Relaxed structures from a DFT study of Ir(acac)(CO)2 adsorbed on Ir(111) precovered with 3.7 NH per nm²

They can include metastable forms and reference structures, such as a clean host or a free molecule. Learned potentials proposed many of the starting structures, and made any amorphous part.

A slab (C7H13Ir151N6O4), relaxed in rev-vdW-DF2 with the first 100 atoms held:
181
Lattice="13.643 0 0 -6.8215 11.8152 0 0 0 30" pbc="T T F"
Ir 1.364 0.788 6
Ir 4.093 0.788 6
Ir 6.821 0.788 6
Ir 9.55 0.788 6
Ir 12.279 0.788 6
Ir 0 3.151 6
Ir 2.729 3.151 6
Ir 5.457 3.151 6
Ir 8.186 3.151 6
Ir 10.914 3.151 6
Ir -1.364 5.514 6
Ir 1.364 5.514 6
Ir 4.093 5.514 6
Ir 6.822 5.514 6
Ir 9.55 5.514 6
Ir -2.729 7.877 6
Ir 0 7.877 6
Ir 2.729 7.877 6
Ir 5.457 7.877 6
Ir 8.186 7.877 6
Ir -4.093 10.24 6
Ir -1.364 10.24 6
Ir 1.364 10.24 6
Ir 4.093 10.24 6
Ir 6.822 10.24 6
Ir 0 0 8.228
Ir 2.729 0 8.228
Ir 5.457 0 8.228
Ir 8.186 0 8.228
Ir 10.914 0 8.228
Ir -1.364 2.363 8.228
Ir 1.364 2.363 8.228
Ir 4.093 2.363 8.228
Ir 6.822 2.363 8.228
Ir 9.55 2.363 8.228
Ir -2.729 4.726 8.228
Ir 0 4.726 8.228
Ir 2.729 4.726 8.228
Ir 5.457 4.726 8.228
Ir 8.186 4.726 8.228
Ir -4.093 7.089 8.228
Ir -1.364 7.089 8.228
Ir 1.364 7.089 8.228
Ir 4.093 7.089 8.228
Ir 6.821 7.089 8.228
Ir -5.457 9.452 8.228
Ir -2.729 9.452 8.228
Ir 0 9.452 8.228
Ir 2.729 9.452 8.228
Ir 5.457 9.452 8.228
Ir 0 1.575 10.456
Ir 2.729 1.575 10.456
Ir 5.457 1.575 10.456
Ir 8.186 1.575 10.456
Ir 10.914 1.575 10.456
Ir -1.364 3.938 10.456
Ir 1.364 3.938 10.456
Ir 4.093 3.938 10.456
Ir 6.822 3.938 10.456
Ir 9.55 3.938 10.456
Ir -2.729 6.301 10.456
Ir 0 6.301 10.456
Ir 2.729 6.301 10.456
Ir 5.457 6.301 10.456
Ir 8.186 6.301 10.456
Ir -4.093 8.665 10.456
Ir -1.364 8.665 10.456
Ir 1.364 8.665 10.456
Ir 4.093 8.665 10.456
Ir 6.821 8.665 10.456
Ir -5.457 11.027 10.456
Ir -2.729 11.027 10.456
Ir 0 11.027 10.456
Ir 2.729 11.027 10.456
Ir 5.457 11.027 10.456
Ir 1.364 0.788 12.684
Ir 4.093 0.788 12.684
Ir 6.821 0.788 12.684
Ir 9.55 0.788 12.684
Ir 12.279 0.788 12.684
Ir 0 3.151 12.684
Ir 2.729 3.151 12.684
Ir 5.457 3.151 12.684
Ir 8.186 3.151 12.684
Ir 10.914 3.151 12.684
Ir -1.364 5.514 12.684
Ir 1.364 5.514 12.684
Ir 4.093 5.514 12.684
Ir 6.822 5.514 12.684
Ir 9.55 5.514 12.684
Ir -2.729 7.877 12.684
Ir 0 7.877 12.684
Ir 2.729 7.877 12.684
Ir 5.457 7.877 12.684
Ir 8.186 7.877 12.684
Ir -4.093 10.24 12.684
Ir -1.364 10.24 12.684
Ir 1.364 10.24 12.684
Ir 4.093 10.24 12.684
Ir 6.822 10.24 12.684
Ir 4.09 2.366 14.846
Ir 0.003 4.725 14.845
Ir 0.009 9.452 14.85
Ir 2.724 0.004 14.904
Ir 10.919 0 14.92
Ir 13.639 0.004 14.856
Ir 9.556 2.349 14.89
Ir 1.363 2.36 14.928
Ir 6.822 2.357 14.919
Ir -2.72 4.725 14.908
Ir 2.73 4.727 14.93
Ir 5.452 4.724 14.904
Ir 8.197 4.729 14.888
Ir -4.088 7.087 14.861
Ir -1.355 7.092 14.93
Ir 1.369 7.087 14.934
Ir 4.089 7.09 14.854
Ir 6.822 7.082 14.902
Ir -2.72 9.44 14.905
Ir 5.46 9.45 14.904
Ir -5.454 9.454 14.904
Ir -1.366 11.813 14.913
Ir 1.371 11.807 14.894
Ir 12.259 2.35 14.969
Ir 2.732 9.476 14.961
Ir 6.836 8.65 17.047
Ir 0.027 1.558 17.113
Ir 2.747 1.581 17.134
Ir 8.163 1.587 17.06
Ir 1.367 3.935 17.145
Ir 4.1 3.93 17.134
Ir 9.562 3.932 17.054
Ir -1.388 3.957 17.137
Ir 6.862 3.956 17.07
Ir -2.721 6.301 17.14
Ir 0.005 6.293 17.141
Ir 2.748 6.303 17.13
Ir -1.352 8.666 17.143
Ir 1.361 8.652 17.133
Ir 4.124 8.674 17.123
Ir -2.758 11.008 17.071
Ir 5.472 10.984 17.132
Ir -0.015 11.059 17.132
Ir 5.522 1.547 17.166
Ir 5.52 6.256 17.186
Ir 8.148 6.272 17.178
Ir -4.085 8.708 17.158
Ir -5.396 10.995 17.181
Ir 10.936 1.632 17.342
Ir 2.76 10.988 17.335
N 4.138 2.346 18.384
N -0.005 4.711 18.403
N 4.127 7.093 18.379
N 9.543 7.096 18.373
N 0.014 9.479 18.387
N -6.801 11.795 18.372
C 11.177 1.571 19.277
C 2.931 10.798 19.269
H -0.01 0.021 19.397
Ir 9.233 0.957 19.354
H 4.144 2.361 19.408
H -0.015 4.693 19.428
H -4.086 7.105 19.397
H 4.109 7.131 19.404
H 0.054 9.524 19.411
H 7.574 5.172 20.078
O 11.93 1.727 20.185
O 8.893 2.784 20.234
O 3.155 10.062 20.175
H -1.93 11.66 20.189
O 7.543 0.237 20.285
C 7.771 3.17 20.736
C 6.601 0.966 20.779
C 6.658 2.35 20.98
C 7.709 4.638 21.038
C 5.36 0.196 21.127
H 5.783 2.828 21.42
H 8.661 4.969 21.475
H 4.636 0.798 21.69
H 6.876 4.892 21.704
H -1.196 11.119 21.713

A slab (C7H13Ir151N6O4), relaxed in rev-vdW-DF2 with the first 100 atoms held:
181
Lattice="13.643 0 0 -6.8215 11.8152 0 0 0 30" pbc="T T F"
Ir 1.364 0.788 6
Ir 4.093 0.788 6
Ir 6.821 0.788 6
Ir 9.55 0.788 6
Ir 12.279 0.788 6
Ir 0 3.151 6
Ir 2.729 3.151 6
Ir 5.457 3.151 6
Ir 8.186 3.151 6
Ir 10.914 3.151 6
Ir -1.364 5.514 6
Ir 1.364 5.514 6
Ir 4.093 5.514 6
Ir 6.822 5.514 6
Ir 9.55 5.514 6
Ir -2.729 7.877 6
Ir 0 7.877 6
Ir 2.729 7.877 6
Ir 5.457 7.877 6
Ir 8.186 7.877 6
Ir -4.093 10.24 6
Ir -1.364 10.24 6
Ir 1.364 10.24 6
Ir 4.093 10.24 6
Ir 6.822 10.24 6
Ir 0 0 8.228
Ir 2.729 0 8.228
Ir 5.457 0 8.228
Ir 8.186 0 8.228
Ir 10.914 0 8.228
Ir -1.364 2.363 8.228
Ir 1.364 2.363 8.228
Ir 4.093 2.363 8.228
Ir 6.822 2.363 8.228
Ir 9.55 2.363 8.228
Ir -2.729 4.726 8.228
Ir 0 4.726 8.228
Ir 2.729 4.726 8.228
Ir 5.457 4.726 8.228
Ir 8.186 4.726 8.228
Ir -4.093 7.089 8.228
Ir -1.364 7.089 8.228
Ir 1.364 7.089 8.228
Ir 4.093 7.089 8.228
Ir 6.821 7.089 8.228
Ir -5.457 9.452 8.228
Ir -2.729 9.452 8.228
Ir 0 9.452 8.228
Ir 2.729 9.452 8.228
Ir 5.457 9.452 8.228
Ir 0 1.575 10.456
Ir 2.729 1.575 10.456
Ir 5.457 1.575 10.456
Ir 8.186 1.575 10.456
Ir 10.914 1.575 10.456
Ir -1.364 3.938 10.456
Ir 1.364 3.938 10.456
Ir 4.093 3.938 10.456
Ir 6.822 3.938 10.456
Ir 9.55 3.938 10.456
Ir -2.729 6.301 10.456
Ir 0 6.301 10.456
Ir 2.729 6.301 10.456
Ir 5.457 6.301 10.456
Ir 8.186 6.301 10.456
Ir -4.093 8.665 10.456
Ir -1.364 8.665 10.456
Ir 1.364 8.665 10.456
Ir 4.093 8.665 10.456
Ir 6.821 8.665 10.456
Ir -5.457 11.027 10.456
Ir -2.729 11.027 10.456
Ir 0 11.027 10.456
Ir 2.729 11.027 10.456
Ir 5.457 11.027 10.456
Ir 1.364 0.788 12.684
Ir 4.093 0.788 12.684
Ir 6.821 0.788 12.684
Ir 9.55 0.788 12.684
Ir 12.279 0.788 12.684
Ir 0 3.151 12.684
Ir 2.729 3.151 12.684
Ir 5.457 3.151 12.684
Ir 8.186 3.151 12.684
Ir 10.914 3.151 12.684
Ir -1.364 5.514 12.684
Ir 1.364 5.514 12.684
Ir 4.093 5.514 12.684
Ir 6.822 5.514 12.684
Ir 9.55 5.514 12.684
Ir -2.729 7.877 12.684
Ir 0 7.877 12.684
Ir 2.729 7.877 12.684
Ir 5.457 7.877 12.684
Ir 8.186 7.877 12.684
Ir -4.093 10.24 12.684
Ir -1.364 10.24 12.684
Ir 1.364 10.24 12.684
Ir 4.093 10.24 12.684
Ir 6.822 10.24 12.684
Ir 2.735 0.011 14.898
Ir 10.914 -0.001 14.906
Ir 13.637 0.006 14.894
Ir 12.257 2.349 14.928
Ir 1.369 2.373 14.921
Ir 4.092 2.366 14.851
Ir 6.824 2.358 14.918
Ir 9.557 2.352 14.903
Ir -2.719 4.717 14.9
Ir -0.001 4.729 14.874
Ir 2.723 4.723 14.944
Ir 5.451 4.725 14.915
Ir 8.194 4.732 14.891
Ir -4.089 7.087 14.892
Ir -1.349 7.096 14.918
Ir 1.372 7.089 14.918
Ir 4.088 7.087 14.877
Ir 6.821 7.083 14.901
Ir -5.456 9.449 14.887
Ir -2.724 9.439 14.901
Ir 5.461 9.443 14.904
Ir 0.009 9.451 14.854
Ir -1.364 11.812 14.907
Ir 1.374 11.81 14.89
Ir 2.741 9.478 14.967
Ir 0.012 1.528 17.137
Ir 8.164 1.58 17.061
Ir 4.133 3.889 17.125
Ir 6.876 3.965 17.064
Ir 9.562 3.979 17.063
Ir -2.671 6.264 17.076
Ir -0.026 6.31 17.148
Ir 1.346 8.684 17.109
Ir 4.144 8.66 17.103
Ir -2.769 10.993 17.056
Ir -0.023 11.049 17.122
Ir 5.513 11.005 17.062
Ir -5.457 11.08 17.07
Ir 2.746 1.54 17.155
Ir 5.522 1.54 17.165
Ir -1.428 3.937 17.171
Ir 2.755 6.315 17.208
Ir 5.484 6.252 17.159
Ir 8.197 6.265 17.177
Ir -1.414 8.636 17.156
Ir -4.049 8.677 17.17
Ir 6.844 8.703 17.158
Ir 10.912 1.58 17.348
Ir 1.387 3.928 17.28
Ir 2.764 10.974 17.335
N 4.136 2.319 18.394
N -0.072 3.087 18.395
N 1.328 5.588 18.442
N 4.182 7.133 18.419
N 8.209 7.88 18.392
N -0.024 9.461 18.369
C 11.138 1.541 19.292
C 2.928 10.755 19.26
Ir 9.204 0.917 19.354
H 4.148 2.326 19.419
H -0.163 2.998 19.415
H 4.182 7.194 19.443
H 8.21 7.892 19.416
H 0.008 9.521 19.393
H 1.322 5.608 19.468
H 7.524 5.109 20.087
O 11.859 1.74 20.219
O 8.847 2.736 20.24
O 3.144 10.017 20.166
H -1.945 11.586 20.181
O 7.526 0.179 20.287
C 7.726 3.111 20.748
C 6.576 0.897 20.786
C 6.622 2.28 20.995
C 5.341 0.114 21.125
C 7.652 4.578 21.05
H 5.744 2.746 21.442
H 8.601 4.918 21.487
H 4.612 0.704 21.693
H 6.814 4.826 21.712
H -1.21 11.031 21.7

A slab (C7H13Ir151N6O4), relaxed in rev-vdW-DF2 with the first 100 atoms held:
181
Lattice="13.643 0 0 -6.8215 11.8152 0 0 0 30" pbc="T T F"
Ir 1.364 0.788 6
Ir 4.093 0.788 6
Ir 6.821 0.788 6
Ir 9.55 0.788 6
Ir 12.279 0.788 6
Ir 0 3.151 6
Ir 2.729 3.151 6
Ir 5.457 3.151 6
Ir 8.186 3.151 6
Ir 10.914 3.151 6
Ir -1.364 5.514 6
Ir 1.364 5.514 6
Ir 4.093 5.514 6
Ir 6.822 5.514 6
Ir 9.55 5.514 6
Ir -2.729 7.877 6
Ir 0 7.877 6
Ir 2.729 7.877 6
Ir 5.457 7.877 6
Ir 8.186 7.877 6
Ir -4.093 10.24 6
Ir -1.364 10.24 6
Ir 1.364 10.24 6
Ir 4.093 10.24 6
Ir 6.822 10.24 6
Ir 0 0 8.228
Ir 2.729 0 8.228
Ir 5.457 0 8.228
Ir 8.186 0 8.228
Ir 10.914 0 8.228
Ir -1.364 2.363 8.228
Ir 1.364 2.363 8.228
Ir 4.093 2.363 8.228
Ir 6.822 2.363 8.228
Ir 9.55 2.363 8.228
Ir -2.729 4.726 8.228
Ir 0 4.726 8.228
Ir 2.729 4.726 8.228
Ir 5.457 4.726 8.228
Ir 8.186 4.726 8.228
Ir -4.093 7.089 8.228
Ir -1.364 7.089 8.228
Ir 1.364 7.089 8.228
Ir 4.093 7.089 8.228
Ir 6.821 7.089 8.228
Ir -5.457 9.452 8.228
Ir -2.729 9.452 8.228
Ir 0 9.452 8.228
Ir 2.729 9.452 8.228
Ir 5.457 9.452 8.228
Ir 0 1.575 10.456
Ir 2.729 1.575 10.456
Ir 5.457 1.575 10.456
Ir 8.186 1.575 10.456
Ir 10.914 1.575 10.456
Ir -1.364 3.938 10.456
Ir 1.364 3.938 10.456
Ir 4.093 3.938 10.456
Ir 6.822 3.938 10.456
Ir 9.55 3.938 10.456
Ir -2.729 6.301 10.456
Ir 0 6.301 10.456
Ir 2.729 6.301 10.456
Ir 5.457 6.301 10.456
Ir 8.186 6.301 10.456
Ir -4.093 8.665 10.456
Ir -1.364 8.665 10.456
Ir 1.364 8.665 10.456
Ir 4.093 8.665 10.456
Ir 6.821 8.665 10.456
Ir -5.457 11.027 10.456
Ir -2.729 11.027 10.456
Ir 0 11.027 10.456
Ir 2.729 11.027 10.456
Ir 5.457 11.027 10.456
Ir 1.364 0.788 12.684
Ir 4.093 0.788 12.684
Ir 6.821 0.788 12.684
Ir 9.55 0.788 12.684
Ir 12.279 0.788 12.684
Ir 0 3.151 12.684
Ir 2.729 3.151 12.684
Ir 5.457 3.151 12.684
Ir 8.186 3.151 12.684
Ir 10.914 3.151 12.684
Ir -1.364 5.514 12.684
Ir 1.364 5.514 12.684
Ir 4.093 5.514 12.684
Ir 6.822 5.514 12.684
Ir 9.55 5.514 12.684
Ir -2.729 7.877 12.684
Ir 0 7.877 12.684
Ir 2.729 7.877 12.684
Ir 5.457 7.877 12.684
Ir 8.186 7.877 12.684
Ir -4.093 10.24 12.684
Ir -1.364 10.24 12.684
Ir 1.364 10.24 12.684
Ir 4.093 10.24 12.684
Ir 6.822 10.24 12.684
Ir 4.09 7.088 14.844
Ir -0.001 0.001 14.888
Ir 2.728 -0.001 14.904
Ir 10.911 0.003 14.891
Ir 1.365 2.369 14.906
Ir 4.093 2.366 14.855
Ir 6.825 2.354 14.916
Ir 9.56 2.356 14.902
Ir -2.724 4.722 14.869
Ir 0 4.728 14.855
Ir 2.736 4.725 14.925
Ir 5.452 4.725 14.91
Ir 8.192 4.725 14.88
Ir -4.09 7.091 14.906
Ir -1.359 7.083 14.927
Ir 1.369 7.092 14.927
Ir 6.815 7.094 14.903
Ir -2.725 9.446 14.904
Ir 0.009 9.45 14.861
Ir 5.461 9.444 14.904
Ir -5.459 9.454 14.863
Ir -1.363 11.812 14.902
Ir 1.374 11.807 14.898
Ir 12.253 2.37 14.985
Ir 2.731 9.482 14.969
Ir 5.461 11.017 17.049
Ir 0.038 1.523 17.075
Ir 8.168 1.582 17.074
Ir 1.375 3.935 17.122
Ir 4.105 3.922 17.131
Ir 6.866 3.947 17.064
Ir 9.527 3.937 17.105
Ir 0.034 6.299 17.137
Ir 2.758 6.305 17.121
Ir 8.151 6.278 17.059
Ir 1.356 8.648 17.128
Ir 4.134 8.66 17.115
Ir 6.83 8.667 17.135
Ir -2.728 11.029 17.051
Ir -0.016 11.053 17.128
Ir 2.695 1.547 17.166
Ir 5.516 1.542 17.161
Ir 5.52 6.258 17.189
Ir -2.754 6.361 17.182
Ir -4.043 8.639 17.174
Ir -1.408 8.637 17.181
Ir -5.455 11.071 17.176
Ir 10.964 1.569 17.34
Ir -1.349 3.905 17.25
Ir 2.762 10.965 17.344
N 4.116 2.331 18.369
N 0.089 4.745 18.423
N 10.826 4.752 18.386
N 4.125 7.088 18.386
N -5.433 9.453 18.374
N -0.006 9.464 18.372
C 11.221 1.519 19.275
C 2.925 10.764 19.274
Ir 9.267 0.934 19.363
H 4.119 2.342 19.393
H 0.106 4.739 19.449
H 10.775 4.694 19.41
H 4.108 7.127 19.41
H -5.441 9.457 19.399
H 0.037 9.514 19.396
H 7.772 5.19 20.076
O 11.967 1.724 20.177
O 3.127 10.02 20.179
H -1.914 11.707 20.17
O 7.557 0.246 20.286
O 8.96 2.766 20.264
C 7.835 3.176 20.74
C 6.624 0.994 20.769
C 6.703 2.378 20.966
C 7.797 4.646 21.039
C 5.367 0.245 21.112
H 5.829 2.873 21.388
H 6.92 4.931 21.631
H 8.716 4.945 21.564
H 4.645 0.863 21.66
H -1.209 11.17 21.708

A slab (C7H13Ir151N6O4), relaxed in rev-vdW-DF2 with the first 100 atoms held:
181
Lattice="13.643 0 0 -6.8215 11.8152 0 0 0 30" pbc="T T F"
Ir 1.364 0.788 6
Ir 4.093 0.788 6
Ir 6.821 0.788 6
Ir 9.55 0.788 6
Ir 12.279 0.788 6
Ir 0 3.151 6
Ir 2.729 3.151 6
Ir 5.457 3.151 6
Ir 8.186 3.151 6
Ir 10.914 3.151 6
Ir -1.364 5.514 6
Ir 1.364 5.514 6
Ir 4.093 5.514 6
Ir 6.822 5.514 6
Ir 9.55 5.514 6
Ir -2.729 7.877 6
Ir 0 7.877 6
Ir 2.729 7.877 6
Ir 5.457 7.877 6
Ir 8.186 7.877 6
Ir -4.093 10.24 6
Ir -1.364 10.24 6
Ir 1.364 10.24 6
Ir 4.093 10.24 6
Ir 6.822 10.24 6
Ir 0 0 8.228
Ir 2.729 0 8.228
Ir 5.457 0 8.228
Ir 8.186 0 8.228
Ir 10.914 0 8.228
Ir -1.364 2.363 8.228
Ir 1.364 2.363 8.228
Ir 4.093 2.363 8.228
Ir 6.822 2.363 8.228
Ir 9.55 2.363 8.228
Ir -2.729 4.726 8.228
Ir 0 4.726 8.228
Ir 2.729 4.726 8.228
Ir 5.457 4.726 8.228
Ir 8.186 4.726 8.228
Ir -4.093 7.089 8.228
Ir -1.364 7.089 8.228
Ir 1.364 7.089 8.228
Ir 4.093 7.089 8.228
Ir 6.821 7.089 8.228
Ir -5.457 9.452 8.228
Ir -2.729 9.452 8.228
Ir 0 9.452 8.228
Ir 2.729 9.452 8.228
Ir 5.457 9.452 8.228
Ir 0 1.575 10.456
Ir 2.729 1.575 10.456
Ir 5.457 1.575 10.456
Ir 8.186 1.575 10.456
Ir 10.914 1.575 10.456
Ir -1.364 3.938 10.456
Ir 1.364 3.938 10.456
Ir 4.093 3.938 10.456
Ir 6.822 3.938 10.456
Ir 9.55 3.938 10.456
Ir -2.729 6.301 10.456
Ir 0 6.301 10.456
Ir 2.729 6.301 10.456
Ir 5.457 6.301 10.456
Ir 8.186 6.301 10.456
Ir -4.093 8.665 10.456
Ir -1.364 8.665 10.456
Ir 1.364 8.665 10.456
Ir 4.093 8.665 10.456
Ir 6.821 8.665 10.456
Ir -5.457 11.027 10.456
Ir -2.729 11.027 10.456
Ir 0 11.027 10.456
Ir 2.729 11.027 10.456
Ir 5.457 11.027 10.456
Ir 1.364 0.788 12.684
Ir 4.093 0.788 12.684
Ir 6.821 0.788 12.684
Ir 9.55 0.788 12.684
Ir 12.279 0.788 12.684
Ir 0 3.151 12.684
Ir 2.729 3.151 12.684
Ir 5.457 3.151 12.684
Ir 8.186 3.151 12.684
Ir 10.914 3.151 12.684
Ir -1.364 5.514 12.684
Ir 1.364 5.514 12.684
Ir 4.093 5.514 12.684
Ir 6.822 5.514 12.684
Ir 9.55 5.514 12.684
Ir -2.729 7.877 12.684
Ir 0 7.877 12.684
Ir 2.729 7.877 12.684
Ir 5.457 7.877 12.684
Ir 8.186 7.877 12.684
Ir -4.093 10.24 12.684
Ir -1.364 10.24 12.684
Ir 1.364 10.24 12.684
Ir 4.093 10.24 12.684
Ir 6.822 10.24 12.684
Ir 2.725 0.003 14.907
Ir 10.912 0.003 14.891
Ir 1.375 2.373 14.9
Ir 4.096 2.366 14.862
Ir 6.824 2.357 14.912
Ir 9.56 2.357 14.901
Ir -2.725 4.724 14.863
Ir -0.007 4.723 14.894
Ir 2.736 4.721 14.896
Ir 5.458 4.728 14.909
Ir 8.195 4.728 14.883
Ir -4.086 7.094 14.91
Ir -1.355 7.088 14.923
Ir 1.365 7.099 14.903
Ir 4.088 7.083 14.892
Ir 6.815 7.095 14.897
Ir -2.724 9.443 14.907
Ir 5.456 9.447 14.899
Ir 8.181 9.449 14.888
Ir 0.008 9.452 14.866
Ir -6.817 11.811 14.893
Ir -1.363 11.814 14.898
Ir 1.374 11.807 14.897
Ir 12.252 2.35 14.951
Ir 2.731 9.484 14.963
Ir 5.474 11.064 17.05
Ir 0.045 1.571 17.067
Ir 8.171 1.59 17.072
Ir -1.357 3.916 17.137
Ir 9.516 3.941 17.127
Ir 6.862 3.962 17.055
Ir 0.009 6.293 17.144
Ir 2.721 6.269 17.141
Ir 8.188 6.267 17.059
Ir 4.088 8.622 17.116
Ir 1.401 8.659 17.142
Ir -2.716 11.036 17.053
Ir -0.012 11.056 17.124
Ir 5.52 1.54 17.162
Ir 2.699 1.562 17.158
Ir 1.34 3.919 17.151
Ir 4.14 3.953 17.152
Ir -2.725 6.349 17.176
Ir 5.458 6.256 17.168
Ir -4.054 8.64 17.159
Ir -1.4 8.634 17.176
Ir 6.822 8.667 17.234
Ir -5.458 11.074 17.163
Ir 10.96 1.576 17.333
Ir 2.783 10.963 17.334
N 4.117 2.345 18.36
N 10.909 4.719 18.363
N 1.355 5.494 18.418
N 5.406 7.835 18.434
N -5.373 9.496 18.406
N 0.011 9.457 18.357
C 11.217 1.555 19.267
C 3.008 10.78 19.262
Ir 9.271 0.923 19.356
H 4.12 2.349 19.384
H 10.881 4.656 19.387
H 1.37 5.494 19.442
H -5.343 9.521 19.43
H 0.051 9.513 19.381
H 5.353 7.858 19.457
H 7.705 5.138 20.087
O 11.952 1.775 20.174
O 3.283 10.053 20.163
H -1.893 11.622 20.151
O 7.581 0.193 20.281
O 8.926 2.745 20.261
C 7.795 3.126 20.746
C 6.632 0.918 20.769
C 6.683 2.302 20.974
C 5.388 0.144 21.099
C 7.724 4.593 21.05
H 5.799 2.775 21.401
H 6.831 4.858 21.628
H 8.629 4.909 21.59
H 4.659 0.74 21.662
H -1.174 11.059 21.675

A slab (C7H13Ir151N6O4), relaxed in rev-vdW-DF2 with the first 100 atoms held:
181
Lattice="13.643 0 0 -6.8215 11.8152 0 0 0 30" pbc="T T F"
Ir 1.364 0.788 6
Ir 4.093 0.788 6
Ir 6.821 0.788 6
Ir 9.55 0.788 6
Ir 12.279 0.788 6
Ir 0 3.151 6
Ir 2.729 3.151 6
Ir 5.457 3.151 6
Ir 8.186 3.151 6
Ir 10.914 3.151 6
Ir -1.364 5.514 6
Ir 1.364 5.514 6
Ir 4.093 5.514 6
Ir 6.822 5.514 6
Ir 9.55 5.514 6
Ir -2.729 7.877 6
Ir 0 7.877 6
Ir 2.729 7.877 6
Ir 5.457 7.877 6
Ir 8.186 7.877 6
Ir -4.093 10.24 6
Ir -1.364 10.24 6
Ir 1.364 10.24 6
Ir 4.093 10.24 6
Ir 6.822 10.24 6
Ir 0 0 8.228
Ir 2.729 0 8.228
Ir 5.457 0 8.228
Ir 8.186 0 8.228
Ir 10.914 0 8.228
Ir -1.364 2.363 8.228
Ir 1.364 2.363 8.228
Ir 4.093 2.363 8.228
Ir 6.822 2.363 8.228
Ir 9.55 2.363 8.228
Ir -2.729 4.726 8.228
Ir 0 4.726 8.228
Ir 2.729 4.726 8.228
Ir 5.457 4.726 8.228
Ir 8.186 4.726 8.228
Ir -4.093 7.089 8.228
Ir -1.364 7.089 8.228
Ir 1.364 7.089 8.228
Ir 4.093 7.089 8.228
Ir 6.821 7.089 8.228
Ir -5.457 9.452 8.228
Ir -2.729 9.452 8.228
Ir 0 9.452 8.228
Ir 2.729 9.452 8.228
Ir 5.457 9.452 8.228
Ir 0 1.575 10.456
Ir 2.729 1.575 10.456
Ir 5.457 1.575 10.456
Ir 8.186 1.575 10.456
Ir 10.914 1.575 10.456
Ir -1.364 3.938 10.456
Ir 1.364 3.938 10.456
Ir 4.093 3.938 10.456
Ir 6.822 3.938 10.456
Ir 9.55 3.938 10.456
Ir -2.729 6.301 10.456
Ir 0 6.301 10.456
Ir 2.729 6.301 10.456
Ir 5.457 6.301 10.456
Ir 8.186 6.301 10.456
Ir -4.093 8.665 10.456
Ir -1.364 8.665 10.456
Ir 1.364 8.665 10.456
Ir 4.093 8.665 10.456
Ir 6.821 8.665 10.456
Ir -5.457 11.027 10.456
Ir -2.729 11.027 10.456
Ir 0 11.027 10.456
Ir 2.729 11.027 10.456
Ir 5.457 11.027 10.456
Ir 1.364 0.788 12.684
Ir 4.093 0.788 12.684
Ir 6.821 0.788 12.684
Ir 9.55 0.788 12.684
Ir 12.279 0.788 12.684
Ir 0 3.151 12.684
Ir 2.729 3.151 12.684
Ir 5.457 3.151 12.684
Ir 8.186 3.151 12.684
Ir 10.914 3.151 12.684
Ir -1.364 5.514 12.684
Ir 1.364 5.514 12.684
Ir 4.093 5.514 12.684
Ir 6.822 5.514 12.684
Ir 9.55 5.514 12.684
Ir -2.729 7.877 12.684
Ir 0 7.877 12.684
Ir 2.729 7.877 12.684
Ir 5.457 7.877 12.684
Ir 8.186 7.877 12.684
Ir -4.093 10.24 12.684
Ir -1.364 10.24 12.684
Ir 1.364 10.24 12.684
Ir 4.093 10.24 12.684
Ir 6.822 10.24 12.684
Ir 2.731 0.002 14.905
Ir 5.456 0.002 14.863
Ir 8.188 0.004 14.908
Ir 10.911 0.002 14.869
Ir 13.638 0 14.899
Ir 1.366 2.362 14.884
Ir 4.093 2.355 14.925
Ir 6.808 2.361 14.912
Ir 9.555 2.366 14.906
Ir 12.277 2.352 14.908
Ir 0.003 4.733 14.907
Ir 2.738 4.727 14.914
Ir 5.46 4.728 14.861
Ir 8.184 4.729 14.905
Ir 10.91 4.727 14.89
Ir -1.365 7.079 14.9
Ir 1.364 7.089 14.868
Ir 4.093 7.081 14.907
Ir 6.828 7.078 14.913
Ir 9.549 7.089 14.897
Ir -5.459 9.453 14.893
Ir -2.723 9.459 14.899
Ir 0.001 9.451 14.909
Ir 2.73 9.451 14.907
Ir 5.455 9.456 14.896
Ir 5.446 1.567 17.126
Ir 8.192 1.629 17.065
Ir 10.923 1.632 17.142
Ir -1.321 3.91 17.079
Ir 1.366 3.957 17.074
Ir 2.732 6.3 17.147
Ir -1.409 8.631 17.058
Ir 4.134 8.646 17.066
Ir -4.1 8.728 17.079
Ir 6.827 8.671 17.071
Ir -0.022 1.61 17.16
Ir 2.726 1.609 17.186
Ir 4.043 3.916 17.154
Ir 6.831 3.903 17.16
Ir 9.544 3.916 17.166
Ir -2.692 6.321 17.181
Ir -0.059 6.274 17.161
Ir 8.192 6.349 17.168
Ir 5.461 6.352 17.156
Ir 1.363 8.715 17.176
Ir -5.462 10.998 17.162
Ir -2.73 10.99 17.164
Ir 0.06 10.997 17.174
Ir 2.68 11.001 17.176
Ir 5.467 10.991 17.163
N 10.903 0.018 18.357
N 1.326 0.789 18.383
N 5.45 4.732 18.357
N 9.56 5.52 18.397
N 1.339 7.09 18.368
N -1.333 11.8 18.364
H 10.899 0.038 19.381
H 1.308 0.741 19.41
H 5.472 4.717 19.382
H 9.561 5.493 19.421
H 1.342 7.07 19.392
H -1.359 11.792 19.395
H -1.3 9.032 19.748
H 6.768 10.158 19.996
C -1.519 9.127 20.834
H -4.131 8.622 20.916
C -3.955 9.693 21.011
C 7.187 9.941 20.997
C -2.624 10.12 21.007
C 4.874 2.34 21.142
O 5.772 3.073 21.116
H 7.187 8.853 21.13
C -5.079 10.52 21.078
O -2.237 11.357 21.094
Ir 3.419 1.216 21.173
C 2.349 2.72 21.217
O 1.674 3.658 21.233
H -1.802 8.131 21.196
O -5.043 11.814 21.176
H -0.604 9.476 21.331
H 6.535 10.416 21.745
